Relaxed surfaces of NbRhNi4 (Cm)

Miller indices refer to the conventional cell with roughly a = 8.2 Å, b = 3.7 Å, c = 5.2 Å, beta = 108.4°. A slab's termination, or an adsorbate's site, needn't be the most stable one. Unless it was free, the lattice is the bulk crystal's, which may come from another functional.

A (310) slab (4 Nb, 16 Ni and 4 Rh atoms), relaxed in RPBE with the first 12 atoms held:
24
Lattice="5.2932 0 0 1.382 6.7743 0 0 0 21.2737" pbc="T T F"
Ni 2.732 1.536 6.219
Ni 5.255 1.523 6.185
Rh 2.72 6.041 6.212
Ni 5.315 6.04 6.212
Ni 4.047 3.714 6.291
Nb 1.373 3.831 6.275
Nb 5.271 0.008 8.311
Rh 1.379 2.245 8.341
Ni 3.964 2.267 8.31
Ni 2.739 4.498 8.347
Ni 5.261 4.544 8.283
Ni 4.057 6.761 8.341
Ni 3.862 0.717 10.436
Ni 1.349 0.716 10.52
Ni 2.678 2.956 10.468
Nb 5.272 2.958 10.509
Rh 1.343 5.21 10.472
Ni 3.96 5.226 10.456
Ni 2.6 1.459 12.545
Nb 5.277 5.934 12.505
Ni 2.714 5.983 12.516
Rh 5.275 1.427 12.634
Ni 3.914 3.701 12.568
Ni 1.332 3.704 12.654

A (310) slab with H added as an adsorbate (1 H, 8 Nb, 32 Ni and 8 Rh atoms), relaxed in RPBE with the first 24 atoms held:
49
Lattice="-3.9112 6.7743 0 -6.6751 -6.7743 0 0 0 21.2737" pbc="T T F"
Ni -5.337 -3.071 6.132
Ni -3.955 3.703 6.132
Rh -6.678 -5.34 6.171
Ni -8.035 -3.072 6.222
Rh -5.296 1.434 6.171
Ni -7.978 1.457 6.241
Ni -2.685 1.457 6.241
Ni -6.653 3.702 6.222
Ni -9.236 -0.784 6.254
Nb -6.674 -0.833 6.274
Ni -3.943 -0.784 6.254
Nb -1.381 -0.833 6.274
Nb -6.697 -3.797 8.32
Ni -4 -3.819 8.289
Rh -5.296 -1.561 8.29
Ni -8.004 -1.538 8.321
Ni -2.711 -1.538 8.321
Ni -9.229 0.693 8.283
Ni -6.707 0.739 8.347
Ni -3.936 0.693 8.283
Ni -1.414 0.739 8.347
Nb -5.315 2.977 8.32
Ni -2.618 2.955 8.289
Rh -3.914 5.214 8.29
Rh -5.286 -4.502 10.434
Ni -7.912 -0.006 10.416
Ni -2.624 -0.005 10.413
Rh -3.907 2.273 10.448
Ni -9.225 -2.25 10.468
Ni -3.932 -2.251 10.466
Ni -6.676 -2.213 10.486
Nb -5.299 0.004 10.5
Nb -0.014 0.004 10.506
Ni -6.619 2.248 10.475
Ni -1.327 2.252 10.464
Ni -5.297 4.557 10.478
Ni -7.902 -3.045 12.48
Nb -5.298 -2.959 12.508
Ni -6.525 3.728 12.476
Nb -3.914 3.838 12.514
Ni -6.704 -5.243 12.603
Rh -9.237 -0.725 12.585
Ni -6.644 -0.712 12.609
Rh -3.96 -0.713 12.619
Ni -1.368 -0.73 12.566
Ni -5.35 1.534 12.634
Ni -7.886 1.566 12.568
Ni -2.539 1.555 12.555
H -5.359 0.014 13.547

A (310) slab with H added as an adsorbate (1 H, 8 Nb, 32 Ni and 8 Rh atoms), relaxed in RPBE with the first 24 atoms held:
49
Lattice="-3.9112 6.7743 0 -6.6751 -6.7743 0 0 0 21.2737" pbc="T T F"
Ni -6.713 -5.251 6.185
Rh -9.248 -0.734 6.212
Ni -6.653 -0.734 6.212
Rh -3.955 -0.734 6.212
Ni -1.36 -0.734 6.212
Ni -7.854 1.536 6.219
Ni -5.331 1.523 6.185
Ni -2.561 1.536 6.219
Ni -7.921 -3.06 6.291
Nb -5.302 -2.943 6.275
Ni -6.539 3.714 6.291
Nb -3.92 3.831 6.275
Rh -5.296 -4.53 8.341
Ni -9.229 -2.276 8.347
Ni -3.936 -2.276 8.347
Ni -6.707 -2.23 8.283
Ni -7.912 -0.014 8.341
Nb -5.315 0.008 8.311
Ni -2.618 -0.014 8.341
Nb -0.022 0.008 8.311
Rh -3.914 2.245 8.341
Ni -6.622 2.267 8.31
Ni -1.329 2.267 8.31
Ni -5.325 4.544 8.283
Ni -6.724 0.72 10.435
Ni -1.426 0.723 10.44
Nb -6.691 -3.819 10.509
Ni -3.996 -3.813 10.466
Ni -8.009 -1.558 10.469
Rh -5.334 -1.556 10.469
Ni -2.713 -1.545 10.451
Ni -9.231 0.716 10.515
Ni -3.931 0.722 10.527
Nb -5.314 2.961 10.504
Ni -2.618 2.961 10.454
Rh -3.947 5.21 10.47
Ni -9.255 -0.784 12.509
Nb -6.681 -0.826 12.506
Ni -3.958 -0.789 12.51
Nb -1.406 -0.847 12.502
Ni -7.989 1.463 12.541
Ni -8.072 -3.059 12.576
Ni -5.332 -3.058 12.644
Rh -5.316 1.43 12.627
Ni -2.708 1.46 12.592
Ni -6.675 3.701 12.568
Rh -6.686 -5.343 12.663
Ni -3.993 3.718 12.659
H -1.427 2.241 13.481

A (310) slab with H added as an adsorbate (1 H, 8 Nb, 32 Ni and 8 Rh atoms), relaxed in RPBE with the first 24 atoms held:
49
Lattice="-3.9112 6.7743 0 -6.6751 -6.7743 0 0 0 21.2737" pbc="T T F"
Ni -6.713 -5.251 6.185
Rh -9.248 -0.734 6.212
Ni -6.653 -0.734 6.212
Rh -3.955 -0.734 6.212
Ni -1.36 -0.734 6.212
Ni -7.854 1.536 6.219
Ni -5.331 1.523 6.185
Ni -2.561 1.536 6.219
Ni -7.921 -3.06 6.291
Nb -5.302 -2.943 6.275
Ni -6.539 3.714 6.291
Nb -3.92 3.831 6.275
Rh -5.296 -4.53 8.341
Ni -9.229 -2.276 8.347
Ni -3.936 -2.276 8.347
Ni -6.707 -2.23 8.283
Ni -7.912 -0.014 8.341
Nb -5.315 0.008 8.311
Ni -2.618 -0.014 8.341
Nb -0.022 0.008 8.311
Rh -3.914 2.245 8.341
Ni -6.622 2.267 8.31
Ni -1.329 2.267 8.31
Ni -5.325 4.544 8.283
Ni -6.724 0.723 10.433
Ni -1.434 0.715 10.439
Nb -6.693 -3.825 10.494
Ni -3.998 -3.811 10.469
Ni -8.008 -1.554 10.462
Rh -5.333 -1.567 10.476
Ni -2.714 -1.546 10.458
Ni -9.231 0.713 10.514
Ni -3.944 0.716 10.518
Nb -5.311 2.961 10.505
Ni -2.61 2.961 10.474
Rh -3.95 5.211 10.471
Ni -9.259 -0.782 12.511
Nb -6.689 -0.799 12.5
Ni -3.966 -0.791 12.515
Nb -1.4 -0.838 12.508
Ni -7.979 1.458 12.543
Ni -2.699 1.455 12.541
Rh -6.688 -5.335 12.647
Ni -8.028 -3.054 12.598
Rh -5.305 1.442 12.638
Ni -6.674 3.708 12.569
Ni -5.359 -3.05 12.684
Ni -3.954 3.711 12.655
H -6.714 -3.694 13.559

A (310) slab with S added as an adsorbate (8 Nb, 32 Ni, 8 Rh and 1 S atoms), relaxed in RPBE with the first 24 atoms held:
49
Lattice="-3.9112 6.7743 0 -6.6751 -6.7743 0 0 0 21.2737" pbc="T T F"
Ni -6.713 -5.251 6.185
Rh -9.248 -0.734 6.212
Ni -6.653 -0.734 6.212
Rh -3.955 -0.734 6.212
Ni -1.36 -0.734 6.212
Ni -7.854 1.536 6.219
Ni -5.331 1.523 6.185
Ni -2.561 1.536 6.219
Ni -7.921 -3.06 6.291
Nb -5.302 -2.943 6.275
Ni -6.539 3.714 6.291
Nb -3.92 3.831 6.275
Rh -5.296 -4.53 8.341
Ni -9.229 -2.276 8.347
Ni -3.936 -2.276 8.347
Ni -6.707 -2.23 8.283
Ni -7.912 -0.014 8.341
Nb -5.315 0.008 8.311
Ni -2.618 -0.014 8.341
Nb -0.022 0.008 8.311
Rh -3.914 2.245 8.341
Ni -6.622 2.267 8.31
Ni -1.329 2.267 8.31
Ni -5.325 4.544 8.283
Ni -6.716 0.717 10.425
Ni -1.427 0.727 10.439
Nb -6.698 -3.827 10.487
Ni -3.994 -3.818 10.482
Rh -5.35 -1.57 10.497
Ni -8.003 -1.546 10.471
Ni -2.705 -1.548 10.452
Ni -9.243 0.734 10.523
Ni -3.95 0.701 10.503
Nb -5.313 2.947 10.5
Ni -2.614 2.965 10.452
Rh -3.942 5.216 10.468
Ni -3.926 -0.788 12.505
Nb -1.38 -0.795 12.5
Ni -9.29 -0.718 12.508
Ni -7.936 1.421 12.532
Ni -2.715 1.451 12.521
Ni -8.249 -3.033 12.561
Nb -6.69 -0.903 12.595
Rh -5.297 1.407 12.622
Ni -6.587 3.708 12.564
Rh -6.699 -5.226 12.684
Ni -5.103 -3.063 12.658
Ni -4.025 3.719 12.651
S -6.712 -2.928 14.119

A (310) slab with S added as an adsorbate (8 Nb, 32 Ni, 8 Rh and 1 S atoms), relaxed in RPBE with the first 24 atoms held:
49
Lattice="-3.9112 6.7743 0 -6.6751 -6.7743 0 0 0 21.2737" pbc="T T F"
Ni -5.337 -3.071 6.132
Ni -3.955 3.703 6.132
Rh -6.678 -5.34 6.171
Ni -8.035 -3.072 6.222
Rh -5.296 1.434 6.171
Ni -7.978 1.457 6.241
Ni -2.685 1.457 6.241
Ni -6.653 3.702 6.222
Ni -9.236 -0.784 6.254
Nb -6.674 -0.833 6.274
Ni -3.943 -0.784 6.254
Nb -1.381 -0.833 6.274
Nb -6.697 -3.797 8.32
Ni -4 -3.819 8.289
Rh -5.296 -1.561 8.29
Ni -8.004 -1.538 8.321
Ni -2.711 -1.538 8.321
Ni -9.229 0.693 8.283
Ni -6.707 0.739 8.347
Ni -3.936 0.693 8.283
Ni -1.414 0.739 8.347
Nb -5.315 2.977 8.32
Ni -2.618 2.955 8.289
Rh -3.914 5.214 8.29
Rh -5.291 -4.477 10.432
Ni -7.937 0.001 10.41
Ni -2.607 0.004 10.422
Ni -1.327 2.262 10.434
Ni -9.241 -2.265 10.477
Ni -6.682 -2.206 10.468
Ni -3.931 -2.204 10.492
Nb -5.318 0.012 10.5
Nb -0.019 0.003 10.514
Ni -6.653 2.254 10.451
Rh -3.925 2.264 10.46
Ni -5.284 4.542 10.499
Ni -7.86 -3.046 12.451
Nb -5.297 -2.88 12.516
Ni -6.584 3.766 12.466
Ni -6.594 -5.236 12.6
Rh -9.241 -0.756 12.586
Ni -1.32 -0.797 12.586
Ni -6.686 -0.729 12.553
Rh -3.959 -0.603 12.64
Ni -2.314 1.523 12.566
Ni -7.938 1.563 12.561
Ni -5.527 1.566 12.607
Nb -3.912 3.761 12.587
S -3.904 1.493 14.032

A (310) slab with S added as an adsorbate (8 Nb, 32 Ni, 8 Rh and 1 S atoms), relaxed in RPBE with the first 24 atoms held:
49
Lattice="-3.9112 6.7743 0 -6.6751 -6.7743 0 0 0 21.2737" pbc="T T F"
Ni -5.337 -3.071 6.132
Ni -3.955 3.703 6.132
Rh -6.678 -5.34 6.171
Ni -8.035 -3.072 6.222
Rh -5.296 1.434 6.171
Ni -7.978 1.457 6.241
Ni -2.685 1.457 6.241
Ni -6.653 3.702 6.222
Ni -9.236 -0.784 6.254
Nb -6.674 -0.833 6.274
Ni -3.943 -0.784 6.254
Nb -1.381 -0.833 6.274
Nb -6.697 -3.797 8.32
Ni -4 -3.819 8.289
Rh -5.296 -1.561 8.29
Ni -8.004 -1.538 8.321
Ni -2.711 -1.538 8.321
Ni -9.229 0.693 8.283
Ni -6.707 0.739 8.347
Ni -3.936 0.693 8.283
Ni -1.414 0.739 8.347
Nb -5.315 2.977 8.32
Ni -2.618 2.955 8.289
Rh -3.914 5.214 8.29
Ni -6.695 -2.214 10.447
Ni -7.914 0.008 10.422
Ni -2.622 -0.013 10.404
Rh -3.904 2.264 10.441
Rh -5.282 -4.489 10.459
Ni -9.225 -2.252 10.465
Ni -3.933 -2.261 10.478
Nb -5.31 0.005 10.505
Nb -0.007 0.003 10.496
Ni -1.325 2.249 10.458
Ni -6.61 2.266 10.466
Ni -5.295 4.539 10.494
Ni -7.886 -3.062 12.469
Ni -1.353 -0.709 12.549
Ni -6.464 3.79 12.544
Nb -3.892 3.845 12.521
Ni -6.737 -5.263 12.574
Nb -5.282 -2.964 12.608
Rh -9.226 -0.76 12.588
Ni -6.638 -0.78 12.565
Rh -3.945 -0.685 12.561
Ni -7.842 1.444 12.582
Ni -5.285 1.538 12.602
Ni -2.561 1.552 12.554
S -7.597 2.893 14.211
